Relaxed point defects in Al4C4Hf (P-6m2)

Each is one defect in a periodic cell, named by the atoms that it adds and removes. Nearby atoms may have rearranged, and its site needn't be the most stable one. Unless it was free, the lattice is the bulk crystal's, which may come from another functional.

One Al vacancy (Al55C56Hf14), relaxed in r2SCAN:
125
Lattice="-8.3236 -2.8834 0 1.6647 8.6502 0 4.9942 14.417 -21.9819" pbc="T T T"
Al -1.663 16.33 -21.975
Al 3.318 19.224 -21.963
C 0.004 15.343 -21.941
C 3.355 15.399 -21.943
C 4.988 18.231 -21.935
C -1.637 18.273 -21.938
C 1.631 18.273 -21.94
C 3.304 21.163 -21.938
Al -0.117 13.388 -21.529
Al 5.108 16.271 -21.53
Al -0.001 19.355 -21.529
Al 1.746 12.517 -19.951
Al 0.052 15.448 -19.96
Al 3.241 15.379 -19.963
Al -1.695 18.192 -19.951
Al 1.697 18.178 -19.96
Al 4.943 18.316 -19.947
C 0.115 13.53 -19.255
C 4.87 16.399 -19.254
C 0.006 19.085 -19.254
C 3.368 13.455 -19.212
C -1.685 16.306 -19.228
C 3.309 19.258 -19.232
C 1.665 16.337 -19.147
Hf -3.289 11.565 -17.903
Hf -0.049 11.555 -17.906
Hf -1.66 14.366 -17.901
Hf 3.328 11.536 -17.654
Hf 1.66 14.424 -17.698
Hf 0.006 17.3 -17.7
Hf 3.323 17.291 -17.701
C -1.664 12.494 -16.594
C -3.332 9.616 -16.48
C -0.012 9.625 -16.478
C 1.661 12.488 -16.481
C -0.006 15.36 -16.476
C 3.348 15.382 -16.475
C 5.002 18.26 -16.483
Al -1.675 10.609 -15.538
Al -3.292 13.447 -15.537
Al -0.027 13.426 -15.536
Al 1.614 10.593 -15.442
Al 3.375 13.489 -15.439
Al -1.659 16.284 -15.441
Al 1.665 16.339 -15.417
C -1.67 10.608 -13.647
C -3.293 13.444 -13.647
C -0.027 13.432 -13.646
C -3.323 7.684 -13.525
C 1.659 10.569 -13.527
C 3.332 13.463 -13.524
C 1.666 16.34 -13.509
Al -4.994 6.671 -13.065
Al -3.276 9.637 -13.066
Al -0.06 9.65 -13.059
Al 1.617 12.522 -13.067
Al -0.001 15.305 -13.06
Al 3.396 15.414 -13.06
Al -1.663 12.493 -13.004
Al -3.329 7.687 -11.193
Al 0.001 7.689 -11.208
Al 1.662 10.574 -11.19
Al 3.332 13.457 -11.205
C -4.996 6.725 -11.01
C -1.663 6.725 -11.008
C -3.327 9.611 -11.011
C -0.003 9.611 -11.008
C -1.663 12.494 -10.969
C 1.665 12.498 -11.011
C 3.333 15.379 -11.009
Al -4.996 4.806 -10.784
Al -1.665 10.57 -10.781
Al 0.003 13.457 -10.79
Al 1.605 6.692 -8.967
Al -4.995 6.787 -8.966
Al -1.661 6.797 -8.967
Al -3.381 9.582 -8.966
Al 0.06 9.574 -8.965
Al 1.72 12.47 -8.968
Al -1.66 12.495 -8.899
C -5.019 4.815 -8.48
C -1.64 4.824 -8.471
C -1.662 10.545 -8.477
C -3.332 7.69 -8.384
C 0.002 7.688 -8.369
C 1.665 10.58 -8.385
C 3.332 13.453 -8.371
Al -5.011 4.811 -6.561
Al -1.665 10.554 -6.553
Al -6.671 1.929 -6.48
Al -1.635 4.821 -6.547
Al -3.327 7.7 -6.496
Al -0.004 7.677 -6.478
Al 1.662 10.576 -6.497
C -3.329 3.838 -5.54
C -0.013 3.862 -5.487
C -4.999 6.727 -5.518
C -1.651 6.727 -5.487
C 1.658 6.72 -5.485
C -3.32 9.62 -5.492
C -0.016 9.616 -5.491
Hf -3.337 5.768 -4.252
Hf -4.991 2.89 -4.238
Hf -1.663 2.887 -4.238
Hf -0.004 5.762 -4.168
Hf -4.997 8.638 -4.222
Hf -1.667 8.649 -4.215
Hf 1.682 8.651 -4.232
C 0.005 1.926 -2.838
C -4.994 4.806 -2.841
C -3.332 7.682 -2.838
C -6.661 1.91 -2.68
C -1.676 4.809 -2.688
C 0.009 7.691 -2.66
C -3.33 1.924 -2.619
Al -5.021 0.873 -1.953
Al -1.574 0.994 -1.957
Al -3.393 3.913 -1.955
Al -4.992 6.725 -1.982
Al -0.01 3.772 -1.941
Al -6.585 3.871 -1.945
Al -1.738 6.759 -1.944
Al -3.33 1.922 -0.164
C -6.66 -1.923 -0.097
Al 0.005 7.694 -0.043
